Relaxed structures: Fd-3m Lu2Sn2O7(110) on Fm-3m Li2S(110)

1 cell of Lu2Sn2O7(110) on 3 of Li2S(110), with [1-10] along [1-1-2]; the film is strained by −4.3% and −4.3% in the plane and +3.7% along its normal. The learned potential PET-MAD placed the film on the substrate, for up to three pairs of terminations. DFT then relaxed up to 6 Å on each side of the interface, with the rest of the substrate held and the rest of the film rigid, and the same atoms of each slab alone.

The interface (54 Li, 20 Lu, 70 O, 27 S and 20 Sn atoms), relaxed in r2SCAN+rVV10:
191
Lattice="4.0021 5.6598 0 -8.0042 5.6598 0 0 0 50.4" pbc="T T F"
S -8 5.66 6.834
S -3.998 5.66 6.834
S 0.004 5.66 6.834
Li -6.001 4.395 6.899
Li -1.998 4.395 6.899
Li 2.004 4.395 6.899
Li -6.001 6.924 6.905
Li -1.999 6.924 6.905
Li 2.003 6.924 6.905
Li 0 1.399 8.806
S -2 2.831 8.764
S 2.002 2.831 8.764
Li -4.002 4.262 8.807
Li 0 4.262 8.807
Li -4.002 7.059 8.806
Li 0 7.059 8.806
S -2 8.49 8.764
Li -4.002 9.922 8.807
S 0.001 0 10.812
Li -6.001 4.248 10.794
Li -1.999 4.248 10.794
Li 2.003 4.248 10.794
S -4.001 5.66 10.812
S 0.001 5.66 10.812
Li -6.003 7.073 10.795
Li -2.001 7.073 10.795
Li 2.001 7.073 10.795
Li 0 1.415 12.786
S -2.001 2.83 12.786
S 2.001 2.83 12.786
Li -4.002 4.245 12.786
Li 0 4.245 12.786
Li -4.002 7.075 12.786
Li 0 7.075 12.786
S -2.001 8.49 12.786
Li -4.002 9.905 12.786
S 0 0 14.787
Li -2.001 1.415 14.787
Li -6.003 4.245 14.787
Li -2.001 4.245 14.787
Li 2.001 4.245 14.787
S -4.002 5.66 14.787
S 0 5.66 14.787
Li -6.003 7.075 14.787
Li -2.001 7.075 14.787
Li 0 1.415 16.788
S -2.001 2.83 16.788
S 2.001 2.83 16.788
Li -4.002 4.245 16.788
Li 0 4.245 16.788
Li -4.002 7.075 16.788
Li 0 7.075 16.788
S -2.001 8.49 16.788
Li -4.002 9.905 16.788
S 0.003 5.625 18.732
S 0.019 0.039 18.838
Li -1.998 1.421 18.765
Li -5.973 4.228 18.82
Li -2.068 4.212 18.829
Li 2.042 4.251 18.765
S -4.011 5.65 18.807
Li -5.945 7.112 18.815
Li -2.038 7.058 18.781
Li -0.086 7.1 20.609
Li 0.147 1.633 20.728
Li -0.121 4.171 20.697
S 2.096 3.018 20.845
Li -3.992 7.04 20.839
S -1.982 8.451 20.804
S -2.048 2.706 20.871
Li -3.813 9.858 20.857
Li -4.032 4.251 20.972
Li 2.082 5.65 21.408
S -0.045 5.623 22.438
S -7.787 5.943 22.586
Li -2.019 6.942 22.682
S -3.906 5.658 22.875
Li -5.724 7.303 22.974
Li -1.77 4.3 23.222
Li 0.927 7.534 23.203
Li -5.869 4.816 23.777
O -0.753 3.421 24.57
Lu 1.286 4.407 24.606
Sn -0.485 1.349 24.67
O 1.489 6.646 24.691
O -6.385 7.761 24.838
O 3.38 4.84 25.192
O -5.843 5.069 25.695
O -3.601 7.831 26.005
Sn -5.284 6.87 26.324
O -1.324 6.211 26.459
Sn -3.354 9.719 26.486
O -0.844 1.698 26.604
Lu -1.274 4.033 26.699
O 0.876 4.622 26.653
Lu 0.737 6.871 26.744
O -3.229 3.297 26.772
O -6.289 7.589 27.942
O -4.271 6.118 27.97
Sn -2.354 6.911 28.074
O -2.257 8.988 28.057
O -4.258 10.434 28.144
Sn -0.172 1.173 28.389
Lu -4.162 3.965 28.509
Lu 1.633 4.104 28.579
O -0.414 3.128 28.743
O -2.122 5.004 28.727
O 1.886 6.396 28.719
O -0.477 7.347 28.739
O -7.478 6.354 30.216
O -3.025 7.389 30.152
Lu -3.237 9.645 30.247
O -3.047 3.182 30.304
Sn -1.284 4.076 30.288
O -5.236 4.726 30.343
O 0.519 4.909 30.32
Lu -5.205 6.855 30.328
Sn 0.702 6.883 30.283
O -5.302 9.002 30.331
O -0.411 3.188 31.902
O -2.138 4.915 31.897
O 1.823 6.37 31.901
O -0.37 7.393 31.901
Sn -0.273 1.22 32.137
Lu -4.275 4.052 32.138
Lu 1.727 4.05 32.137
Sn -2.274 6.881 32.139
O -4.178 6.372 32.379
O -6.373 7.393 32.375
O -2.411 8.848 32.375
O -4.141 10.575 32.378
O -0.96 1.686 34.016
O -3.312 3.373 34.015
Lu -1.274 4.049 34.015
O 0.765 4.729 34.016
O -5.515 4.931 34.015
O -1.588 6.413 34.015
Sn -5.279 6.88 34.016
Lu 0.729 6.879 34.013
O -5.035 8.827 34.017
Sn -3.275 9.709 34.015
O -4.18 6.37 35.655
O -6.373 7.393 35.656
O -2.412 8.848 35.657
O -4.139 10.575 35.651
Sn -0.273 1.222 35.893
Lu -4.276 4.05 35.892
Lu 1.728 4.052 35.892
Sn -2.274 6.88 35.891
O -0.41 3.188 36.129
O -2.14 4.915 36.132
O 1.825 6.372 36.133
O -0.37 7.393 36.129
O 0.475 4.938 37.707
O -5.286 9.009 37.728
O -3.069 3.199 37.754
Sn -1.303 4.058 37.752
O -5.224 4.721 37.779
O -7.518 6.343 37.82
Lu -5.203 6.852 37.771
Sn 0.708 6.907 37.756
O -2.949 7.359 37.842
Lu -3.224 9.649 37.78
O -0.398 3.135 39.289
O -2.125 4.959 39.35
O 1.88 6.362 39.291
Lu 1.637 4.114 39.447
O -0.413 7.385 39.352
Sn -0.22 1.183 39.667
Lu -4.225 4.017 39.724
Sn -2.268 6.877 39.865
O -4.192 6.323 40.042
O -2.388 8.877 40.038
O -6.342 7.529 40.062
O -4.245 10.499 40.065
O -0.989 1.73 41.431
O -3.212 3.299 41.402
O 0.96 4.594 41.408
Lu -1.268 4.074 41.482
Lu 0.711 6.868 41.479
O -1.408 6.27 41.62
Sn -5.339 6.833 41.674
Sn -3.25 9.785 41.674
O -5.458 4.888 41.871
O -4.311 8.322 42.402
O -6.55 7.431 43.193
O -4.215 10.731 43.192
Sn -0.56 1.428 43.343
Lu 1.663 4.102 43.277
O -0.511 3.448 43.552
O 1.556 6.367 43.551

The strained slab of Fd-3m Lu2Sn2O7(110) alone (20 Lu, 70 O and 20 Sn atoms), relaxed in r2SCAN+rVV10:
110
Lattice="4.0021 5.6598 0 -8.0042 5.6598 0 0 0 33.6" pbc="T T F"
O -0.54 3.447 7.336
O 1.546 6.396 7.336
Sn -0.531 1.408 7.54
Lu 1.496 4.219 7.526
O -6.5 7.532 7.711
O -4.293 10.654 7.712
O -3.841 7.993 8.55
O -5.491 4.915 8.957
Sn -5.278 6.845 9.184
Sn -3.238 9.73 9.184
O -1.353 6.233 9.269
O -0.987 1.73 9.422
Lu -1.267 4.062 9.447
O 0.944 4.609 9.444
Lu 0.724 6.877 9.447
O -3.198 3.294 9.522
O -6.326 7.579 10.744
O -4.278 10.473 10.747
O -4.217 6.277 10.884
O -2.349 8.921 10.886
Sn -2.285 6.893 10.972
Sn -0.19 1.166 11.17
Lu -4.211 4.011 11.185
Lu 1.657 4.104 11.393
O -0.39 3.127 11.533
O -2.111 4.965 11.495
O 1.896 6.36 11.53
O -0.41 7.373 11.492
O -7.47 6.313 12.993
O -2.955 7.367 13.002
O -3.055 3.192 13.078
Sn -1.28 4.053 13.077
O -5.209 4.717 13.107
O 0.514 4.913 13.119
Lu -5.17 6.841 13.085
Sn 0.725 6.892 13.074
O -5.263 8.998 13.108
Lu -3.197 9.629 13.076
O -0.388 3.176 14.695
O -2.115 4.903 14.69
O 1.846 6.359 14.693
O -0.348 7.381 14.694
Sn -0.25 1.209 14.93
Lu -4.253 4.04 14.931
Lu 1.75 4.039 14.93
Sn -2.252 6.87 14.932
O -4.155 6.36 15.172
O -6.35 7.381 15.168
O -2.388 8.836 15.168
O -4.118 10.563 15.171
O -0.937 1.675 16.809
O -3.29 3.361 16.808
Lu -1.252 4.037 16.808
O 0.788 4.718 16.809
O -5.493 4.919 16.808
O -1.565 6.401 16.808
Sn -5.256 6.868 16.809
Lu 0.751 6.867 16.806
O -5.012 8.815 16.81
Sn -3.252 9.697 16.808
O -4.157 6.359 18.448
O -6.351 7.381 18.448
O -2.389 8.836 18.45
O -4.116 10.563 18.444
Sn -0.25 1.21 18.686
Lu -4.253 4.039 18.684
Lu 1.75 4.04 18.685
Sn -2.251 6.868 18.684
O -0.387 3.177 18.922
O -2.117 4.903 18.925
O 1.848 6.36 18.926
O -0.347 7.381 18.922
O -3.046 3.187 20.547
Sn -1.28 4.046 20.545
O 0.498 4.926 20.5
Sn 0.731 6.895 20.549
O -5.263 8.997 20.521
O -5.201 4.709 20.572
O -7.496 6.331 20.613
Lu -5.18 6.84 20.564
O -2.927 7.347 20.635
Lu -3.202 9.637 20.573
O -0.376 3.123 22.082
O -2.103 4.947 22.143
O 1.903 6.35 22.084
O -0.39 7.373 22.145
Lu 1.66 4.102 22.24
Sn -0.197 1.171 22.46
Lu -4.203 4.006 22.517
Sn -2.246 6.865 22.658
O -4.17 6.312 22.835
O -2.365 8.865 22.831
O -6.319 7.517 22.855
O -4.222 10.487 22.858
O -0.966 1.719 24.224
O -3.189 3.287 24.195
O 0.983 4.582 24.201
Lu -1.246 4.062 24.275
Lu 0.734 6.856 24.272
O -1.386 6.258 24.413
Sn -5.316 6.822 24.467
Sn -3.227 9.773 24.467
O -5.435 4.876 24.664
O -4.288 8.31 25.195
O -6.527 7.419 25.986
O -4.193 10.719 25.985
Sn -0.537 1.416 26.136
Lu 1.686 4.09 26.07
O -0.488 3.436 26.346
O 1.578 6.355 26.344
